Relaxed surfaces of MnAl3N4 (Pm)

Miller indices refer to the conventional cell with roughly a = 5.4 Å, b = 3.1 Å, c = 5.0 Å, beta = 90.0°. A slab's termination, or an adsorbate's site, needn't be the most stable one. Unless it was free, the lattice is the bulk crystal's, which may come from another functional.

A (100) slab (6 Al, 2 Mn and 8 N atoms, net moment 8 μB), relaxed in r2SCAN with the first 8 atoms held:
16
Lattice="3.1251 0 0 0 4.9795 0 0 0 23.4771" pbc="T T F"
N 1.563 4.37 9.795
Al 1.563 2.462 9.862
N 0 1.97 10.817
Mn 0 4.897 10.811
Al 0 2.481 12.66
N 0 4.37 12.73
Al 1.563 0.007 13.548
N 1.563 1.891 13.566
N 0 4.363 7.182
Al 0 2.617 7.406
Al 1.563 4.948 7.942
N 1.563 1.866 8.026
Al 1.563 2.415 15.395
N 1.563 4.345 15.382
Mn 0 0.001 16.246
N 0 1.831 16.197

A (001) slab (9 Al, 3 Mn and 12 N atoms, net moment 12 μB), relaxed in r2SCAN with the first 8 atoms held:
24
Lattice="3.1251 0 0 0 5.5197 0 0 0 27.3345" pbc="T T F"
N 1.563 2.769 12.119
N 0 5.517 12.194
Al 1.563 0.954 12.684
Al 0 3.676 12.708
N 1.563 1.024 14.592
N 0 3.609 14.597
Mn 0 0.009 15.121
Al 1.563 2.792 15.215
N 1.563 2.743 7.496
Al 1.563 0.96 7.847
Al 0 3.642 7.828
N 0 5.506 7.834
N 1.563 0.978 9.843
N 0 3.647 9.791
Mn 0 5.506 10.031
Al 1.563 2.799 10.282
N 0 0.028 17.242
N 1.563 2.782 17.217
Al 0 3.76 17.627
Al 1.563 0.907 17.699
N 1.563 1.023 19.636
N 0 3.657 19.607
Al 1.563 2.789 19.686
Mn 0 0.025 20.234

A (110) slab (12 Al, 4 Mn and 16 N atoms, net moment 16 μB), relaxed in r2SCAN with the first 16 atoms held:
32
Lattice="4.9795 0 0 -0.0092 6.343 0 0 0 23.395" pbc="T T F"
Al 0.016 0.079 9.859
N 1.9 0.094 9.868
N 1.97 3.276 9.874
Mn 4.897 3.27 9.871
N 4.37 1.616 10.73
Al 2.462 1.675 10.763
Al 2.481 4.879 10.782
N 4.37 4.94 10.816
N 1.97 1.736 12.593
Mn 4.897 1.73 12.59
Al 0.007 4.882 12.579
N 1.891 4.898 12.588
N 4.37 0.077 13.449
Al 2.462 0.135 13.483
Al 2.481 3.339 13.501
N 4.37 3.4 13.536
N 1.849 1.671 7.24
Mn 0.002 4.868 7.163
N 1.804 4.861 7.277
Al 0.092 1.669 7.395
N 4.315 3.235 7.898
Al 2.433 0.121 8.019
Al 2.413 3.245 7.985
N 4.343 0.13 8.054
N 1.946 0.158 15.328
N 1.866 3.338 15.328
Mn 4.86 0.161 15.359
Al 4.957 3.351 15.354
Al 2.6 1.758 15.927
Al 2.603 4.911 15.94
N 4.362 1.81 16.153
N 4.366 4.881 16.191

A (310) slab (21 Al, 7 Mn and 28 N atoms, net moment 28 μB), relaxed in r2SCAN with the first 24 atoms held:
56
Lattice="4.9795 0 0 -0.0092 10.8794 0 0 0 23.9437" pbc="T T F"
N 4.361 6.436 10.311
Al 2.481 1.049 10.401
Al 0.007 2.846 10.374
N 1.891 2.855 10.389
Al 2.453 6.47 10.369
N 1.961 8.301 10.399
Mn 4.887 8.298 10.393
N 4.37 1.085 10.462
N 4.361 3.743 11.897
Al 0.007 0.153 11.959
N 1.891 0.162 11.975
Al 2.453 3.777 11.955
N 1.961 5.608 11.985
Mn 4.887 5.605 11.979
Al 2.471 9.236 11.987
N 4.361 9.271 12.047
N 4.361 1.05 13.482
Al 2.453 1.084 13.54
Al -0.002 8.34 13.545
N 1.961 2.915 13.57
Mn 4.887 2.912 13.565
Al 2.471 6.543 13.572
N 4.361 6.578 13.633
N 1.881 8.349 13.56
N 4.303 1.029 7.182
N 4.342 6.408 7.243
N 1.844 2.842 7.302
Mn 4.948 2.781 7.253
N 1.845 8.226 7.277
Al 0.084 8.045 7.406
Al 2.511 1.178 7.456
Al 2.583 6.604 7.458
Al 4.966 5.523 8.744
N 4.322 9.146 8.667
N 1.939 0.113 8.835
Mn 4.875 0.123 8.76
Al 2.461 3.756 8.808
N 4.364 3.754 8.836
N 1.875 5.545 8.811
Al 2.432 9.181 8.754
N 1.956 0.203 15.146
N 1.861 5.65 15.144
N 4.347 9.203 15.126
Al 2.421 9.278 15.134
Mn 4.867 0.216 15.209
Al 2.455 3.852 15.191
Al 4.951 5.668 15.188
N 4.334 3.918 15.269
Al 2.559 1.308 16.518
Al 0.067 2.799 16.541
Al 2.535 6.719 16.473
N 1.803 8.362 16.646
N 1.834 2.934 16.661
N 4.323 6.602 16.7
Mn 4.94 8.321 16.667
N 4.32 1.18 16.817
